Relaxed surfaces of In3Te2 (R-3m)

Miller indices refer to the conventional cell with roughly a = 4.4 Å, c = 28.1 Å. A slab's termination, or an adsorbate's site, needn't be the most stable one. Unless it was free, the lattice is the bulk crystal's, which may come from another functional.

A (01-15) slab (9 In and 6 Te atoms), relaxed in RPBE:
15
Lattice="4.5035 0 0 2.2517 11.6771 0 0 0 20.9683" pbc="T T F"
Te 4.509 0.494 6.986
In 2.255 2.822 7.205
Te 4.513 5.54 7.201
In 4.507 10.173 7.483
In 2.262 7.59 7.636
In 4.503 5.384 10.178
Te 2.251 3.267 10.376
In 4.503 0.822 10.484
Te 4.504 10.054 10.592
In 2.252 7.937 10.79
In 4.493 5.73 13.333
In 2.248 3.148 13.486
Te 2.242 7.781 13.767
In 4.5 10.499 13.764
Te 4.498 1.149 13.982

A (01-15) slab with O added as an adsorbate (18 In, 1 O and 12 Te atoms), relaxed in RPBE with the first 20 atoms held:
31
Lattice="9.007 0 0 2.2517 11.6771 0 0 0 20.9683" pbc="T T F"
Te 4.509 0.494 5.736
Te 9.013 0.494 5.736
In 2.255 2.822 5.955
In 6.759 2.822 5.955
Te 4.513 5.54 5.951
Te 9.017 5.54 5.951
In 4.507 10.173 6.233
In 9.011 10.173 6.233
In 2.262 7.59 6.386
In 6.766 7.59 6.386
In 4.503 5.384 8.928
In 9.007 5.384 8.928
Te 2.251 3.267 9.126
Te 6.755 3.267 9.126
In 4.503 0.822 9.234
In 9.007 0.822 9.234
Te 4.504 10.054 9.342
Te 9.007 10.054 9.342
In 2.252 7.937 9.54
In 6.755 7.937 9.54
In 6.748 2.611 12.068
In 8.721 5.605 12.247
In 2.238 3.215 12.262
In 4.825 5.681 12.315
In 9.088 10.402 12.373
Te 2.151 8.128 12.541
In 4.433 10.24 12.461
O 6.75 4.623 12.626
Te 6.836 8.131 12.566
Te 4.519 0.99 12.737
Te 9.008 1.043 12.817

A (01-15) slab with O added as an adsorbate (18 In, 1 O and 12 Te atoms), relaxed in RPBE with the first 20 atoms held:
31
Lattice="9.007 0 0 2.2517 11.6771 0 0 0 20.9683" pbc="T T F"
Te 4.509 0.494 5.736
Te 9.013 0.494 5.736
In 2.255 2.822 5.955
In 6.759 2.822 5.955
Te 4.513 5.54 5.951
Te 9.017 5.54 5.951
In 4.507 10.173 6.233
In 9.011 10.173 6.233
In 2.262 7.59 6.386
In 6.766 7.59 6.386
In 4.503 5.384 8.928
In 9.007 5.384 8.928
Te 2.251 3.267 9.126
Te 6.755 3.267 9.126
In 4.503 0.822 9.234
In 9.007 0.822 9.234
Te 4.504 10.054 9.342
Te 9.007 10.054 9.342
In 2.252 7.937 9.54
In 6.755 7.937 9.54
In 2.23 2.591 12.066
In 6.767 3.254 12.232
In 4.194 5.597 12.234
In 9.317 5.674 12.276
In 4.594 10.384 12.409
Te 6.681 8.075 12.528
In 8.93 10.212 12.456
O 2.236 4.607 12.626
Te 2.31 8.092 12.562
Te 8.957 1.047 12.735
Te 4.534 1.082 12.782

A (01-15) slab with O added as an adsorbate (18 In, 1 O and 12 Te atoms), relaxed in RPBE with the first 20 atoms held:
31
Lattice="9.007 0 0 2.2517 11.6771 0 0 0 20.9683" pbc="T T F"
Te 4.509 0.494 5.736
Te 9.013 0.494 5.736
In 2.255 2.822 5.955
In 6.759 2.822 5.955
Te 4.513 5.54 5.951
Te 9.017 5.54 5.951
In 4.507 10.173 6.233
In 9.011 10.173 6.233
In 2.262 7.59 6.386
In 6.766 7.59 6.386
In 4.503 5.384 8.928
In 9.007 5.384 8.928
Te 2.251 3.267 9.126
Te 6.755 3.267 9.126
In 4.503 0.822 9.234
In 9.007 0.822 9.234
Te 4.504 10.054 9.342
Te 9.007 10.054 9.342
In 2.252 7.937 9.54
In 6.755 7.937 9.54
In 8.998 6.166 11.85
O 0.596 0.421 11.867
In 1.645 2.272 11.928
In 4.698 6.095 11.898
In 5.97 3.469 12.039
In 4.427 10.506 12.481
In 9.868 11.196 12.489
Te 2.349 7.688 12.624
Te 6.845 7.953 12.557
Te 4.173 1.385 12.99
Te 8.656 3.752 13.414

A (01-15) slab (18 In and 12 Te atoms), relaxed in RPBE with the first 20 atoms held:
30
Lattice="9.007 0 0 2.2517 11.6771 0 0 0 20.9683" pbc="T T F"
Te 4.509 0.494 5.736
Te 9.013 0.494 5.736
In 2.255 2.822 5.955
In 6.759 2.822 5.955
Te 4.513 5.54 5.951
Te 9.017 5.54 5.951
In 4.507 10.173 6.233
In 9.011 10.173 6.233
In 2.262 7.59 6.386
In 6.766 7.59 6.386
In 4.503 5.384 8.928
In 9.007 5.384 8.928
Te 2.251 3.267 9.126
Te 6.755 3.267 9.126
In 4.503 0.822 9.234
In 9.007 0.822 9.234
Te 4.504 10.054 9.342
Te 9.007 10.054 9.342
In 2.252 7.937 9.54
In 6.755 7.937 9.54
In 4.515 5.677 12.101
In 9.016 5.683 12.104
In 2.256 3.142 12.23
In 6.756 3.128 12.229
Te 2.262 7.755 12.509
Te 6.761 7.753 12.511
In 4.511 10.445 12.537
In 9.017 10.432 12.546
Te 4.504 1.178 12.728
Te 9.018 1.181 12.725

A (01-15) slab with CO added as an adsorbate (1 C, 18 In, 1 O and 12 Te atoms), relaxed in RPBE with the first 20 atoms held:
32
Lattice="9.007 0 0 2.2517 11.6771 0 0 0 20.9683" pbc="T T F"
Te 4.509 0.494 5.736
Te 9.013 0.494 5.736
In 2.255 2.822 5.955
In 6.759 2.822 5.955
Te 4.513 5.54 5.951
Te 9.017 5.54 5.951
In 4.507 10.173 6.233
In 9.011 10.173 6.233
In 2.262 7.59 6.386
In 6.766 7.59 6.386
In 4.503 5.384 8.928
In 9.007 5.384 8.928
Te 2.251 3.267 9.126
Te 6.755 3.267 9.126
In 4.503 0.822 9.234
In 9.007 0.822 9.234
Te 4.504 10.054 9.342
Te 9.007 10.054 9.342
In 2.252 7.937 9.54
In 6.755 7.937 9.54
In 4.507 5.708 12.096
In 9.011 5.707 12.096
In 2.253 3.143 12.223
In 6.757 3.143 12.226
Te 2.253 7.776 12.512
Te 6.757 7.776 12.513
In 4.509 10.447 12.547
In 9.011 10.449 12.542
Te 4.507 1.191 12.729
Te 9.011 1.19 12.727
C 2.3 0.766 17.094
O 2.3 1.873 17.368

A (01-15) slab with N added as an adsorbate (18 In, 1 N and 12 Te atoms), relaxed in RPBE with the first 20 atoms held:
31
Lattice="9.007 0 0 2.2517 11.6771 0 0 0 20.9683" pbc="T T F"
Te 4.509 0.494 5.736
Te 9.013 0.494 5.736
In 2.255 2.822 5.955
In 6.759 2.822 5.955
Te 4.513 5.54 5.951
Te 9.017 5.54 5.951
In 4.507 10.173 6.233
In 9.011 10.173 6.233
In 2.262 7.59 6.386
In 6.766 7.59 6.386
In 4.503 5.384 8.928
In 9.007 5.384 8.928
Te 2.251 3.267 9.126
Te 6.755 3.267 9.126
In 4.503 0.822 9.234
In 9.007 0.822 9.234
Te 4.504 10.054 9.342
Te 9.007 10.054 9.342
In 2.252 7.937 9.54
In 6.755 7.937 9.54
In 8.997 5.864 11.874
In 4.512 6.131 11.929
In 6.279 3.041 12.137
In 2.856 2.951 12.161
In 9.911 10.962 12.207
In 4.598 10.245 12.5
Te 2.175 7.67 12.621
Te 6.788 7.741 12.588
N 4.544 4.179 12.654
Te 4.704 0.659 12.821
Te 9.024 3.294 13.271

A (01-15) slab with N added as an adsorbate (18 In, 1 N and 12 Te atoms), relaxed in RPBE with the first 20 atoms held:
31
Lattice="9.007 0 0 2.2517 11.6771 0 0 0 20.9683" pbc="T T F"
Te 4.509 0.494 5.736
Te 9.013 0.494 5.736
In 2.255 2.822 5.955
In 6.759 2.822 5.955
Te 4.513 5.54 5.951
Te 9.017 5.54 5.951
In 4.507 10.173 6.233
In 9.011 10.173 6.233
In 2.262 7.59 6.386
In 6.766 7.59 6.386
In 4.503 5.384 8.928
In 9.007 5.384 8.928
Te 2.251 3.267 9.126
Te 6.755 3.267 9.126
In 4.503 0.822 9.234
In 9.007 0.822 9.234
Te 4.504 10.054 9.342
Te 9.007 10.054 9.342
In 2.252 7.937 9.54
In 6.755 7.937 9.54
In 6.868 3.019 12.095
In 2.328 3.448 12.148
In 8.362 5.525 12.147
In 4.74 5.752 12.057
Te 2.245 7.283 12.543
In 4.691 10.725 12.5
Te 6.807 7.94 12.594
In 9.06 10.666 12.554
N 1.405 5.399 12.728
Te 9.223 1.432 12.857
Te 4.585 1.45 12.943

A (01-15) slab with H added as an adsorbate (1 H, 18 In and 12 Te atoms), relaxed in RPBE with the first 20 atoms held:
31
Lattice="9.007 0 0 2.2517 11.6771 0 0 0 20.9683" pbc="T T F"
Te 4.509 0.494 5.736
Te 9.013 0.494 5.736
In 2.255 2.822 5.955
In 6.759 2.822 5.955
Te 4.513 5.54 5.951
Te 9.017 5.54 5.951
In 4.507 10.173 6.233
In 9.011 10.173 6.233
In 2.262 7.59 6.386
In 6.766 7.59 6.386
In 4.503 5.384 8.928
In 9.007 5.384 8.928
Te 2.251 3.267 9.126
Te 6.755 3.267 9.126
In 4.503 0.822 9.234
In 9.007 0.822 9.234
Te 4.504 10.054 9.342
Te 9.007 10.054 9.342
In 2.252 7.937 9.54
In 6.755 7.937 9.54
In 2.27 2.694 12.078
In 4.603 5.763 12.073
In 8.878 5.784 12.111
In 6.684 3.193 12.198
Te 2.269 7.717 12.536
Te 6.724 7.927 12.548
In 4.435 10.368 12.547
In 9.066 10.227 12.551
Te 4.538 1.089 12.692
H 2.595 4.339 12.706
Te 8.953 1.24 12.783

A (01-15) slab with H added as an adsorbate (1 H, 18 In and 12 Te atoms), relaxed in RPBE with the first 20 atoms held:
31
Lattice="9.007 0 0 2.2517 11.6771 0 0 0 20.9683" pbc="T T F"
Te 4.509 0.494 5.736
Te 9.013 0.494 5.736
In 2.255 2.822 5.955
In 6.759 2.822 5.955
Te 4.513 5.54 5.951
Te 9.017 5.54 5.951
In 4.507 10.173 6.233
In 9.011 10.173 6.233
In 2.262 7.59 6.386
In 6.766 7.59 6.386
In 4.503 5.384 8.928
In 9.007 5.384 8.928
Te 2.251 3.267 9.126
Te 6.755 3.267 9.126
In 4.503 0.822 9.234
In 9.007 0.822 9.234
Te 4.504 10.054 9.342
Te 9.007 10.054 9.342
In 2.252 7.937 9.54
In 6.755 7.937 9.54
In 8.971 5.827 12.045
In 4.536 5.669 12.083
In 2.072 3.289 12.262
In 6.921 3.264 12.253
Te 6.735 7.789 12.542
Te 2.262 7.739 12.553
In 4.381 10.326 12.556
In 9.104 10.297 12.577
Te 9.002 1.125 12.741
Te 4.492 1.216 12.741
H 4.497 1.346 14.423

A (01-15) slab with OH added as an adsorbate (1 H, 18 In, 1 O and 12 Te atoms), relaxed in RPBE with the first 20 atoms held:
32
Lattice="9.007 0 0 2.2517 11.6771 0 0 0 20.9683" pbc="T T F"
Te 4.509 0.494 5.736
Te 9.013 0.494 5.736
In 2.255 2.822 5.955
In 6.759 2.822 5.955
Te 4.513 5.54 5.951
Te 9.017 5.54 5.951
In 4.507 10.173 6.233
In 9.011 10.173 6.233
In 2.262 7.59 6.386
In 6.766 7.59 6.386
In 4.503 5.384 8.928
In 9.007 5.384 8.928
Te 2.251 3.267 9.126
Te 6.755 3.267 9.126
In 4.503 0.822 9.234
In 9.007 0.822 9.234
Te 4.504 10.054 9.342
Te 9.007 10.054 9.342
In 2.252 7.937 9.54
In 6.755 7.937 9.54
In 2.224 2.575 12.049
In 8.932 5.725 12.075
In 4.696 5.789 12.084
In 6.862 3.222 12.177
Te 2.264 7.76 12.525
In 4.449 10.265 12.537
Te 6.756 7.93 12.569
In 9.02 10.276 12.553
Te 8.93 1.043 12.698
Te 4.626 1.306 12.846
O 1.504 4.328 13.104
H 2.219 4.896 13.445

A (01-15) slab with CO2H added as an adsorbate (1 C, 1 H, 18 In, 2 O and 12 Te atoms), relaxed in RPBE with the first 20 atoms held:
34
Lattice="9.007 0 0 2.2517 11.6771 0 0 0 20.9683" pbc="T T F"
Te 4.509 0.494 5.736
Te 9.013 0.494 5.736
In 2.255 2.822 5.955
In 6.759 2.822 5.955
Te 4.513 5.54 5.951
Te 9.017 5.54 5.951
In 4.507 10.173 6.233
In 9.011 10.173 6.233
In 2.262 7.59 6.386
In 6.766 7.59 6.386
In 4.503 5.384 8.928
In 9.007 5.384 8.928
Te 2.251 3.267 9.126
Te 6.755 3.267 9.126
In 4.503 0.822 9.234
In 9.007 0.822 9.234
Te 4.504 10.054 9.342
Te 9.007 10.054 9.342
In 2.252 7.937 9.54
In 6.755 7.937 9.54
In 2.209 2.706 12.085
In 4.64 5.725 12.069
In 6.75 3.161 12.192
In 8.896 5.713 12.19
Te 2.274 7.69 12.484
Te 6.731 7.851 12.548
In 4.446 10.321 12.546
Te 8.916 1.051 12.594
In 9.072 10.184 12.574
Te 4.527 1.131 12.745
C 2.011 3.953 14.058
O 1.148 4.784 14.322
H 3.466 2.875 14.677
O 2.863 3.568 15.042

A (01-15) slab with CO2H added as an adsorbate (1 C, 1 H, 18 In, 2 O and 12 Te atoms), relaxed in RPBE with the first 20 atoms held:
34
Lattice="9.007 0 0 2.2517 11.6771 0 0 0 20.9683" pbc="T T F"
Te 4.509 0.494 5.736
Te 9.013 0.494 5.736
In 2.255 2.822 5.955
In 6.759 2.822 5.955
Te 4.513 5.54 5.951
Te 9.017 5.54 5.951
In 4.507 10.173 6.233
In 9.011 10.173 6.233
In 2.262 7.59 6.386
In 6.766 7.59 6.386
In 4.503 5.384 8.928
In 9.007 5.384 8.928
Te 2.251 3.267 9.126
Te 6.755 3.267 9.126
In 4.503 0.822 9.234
In 9.007 0.822 9.234
Te 4.504 10.054 9.342
Te 9.007 10.054 9.342
In 2.252 7.937 9.54
In 6.755 7.937 9.54
In 4.608 5.774 12.077
In 8.947 5.755 12.082
In 6.726 3.173 12.223
In 2.215 3.235 12.283
In 8.877 10.675 12.412
Te 2.281 7.691 12.484
Te 6.814 7.887 12.473
Te 4.511 1.077 12.617
Te 8.921 1.057 12.607
In 4.462 10.376 12.554
C 9.121 10.045 14.686
H 10.424 11.451 14.775
O 8.467 9.173 15.201
O 10.007 10.795 15.387
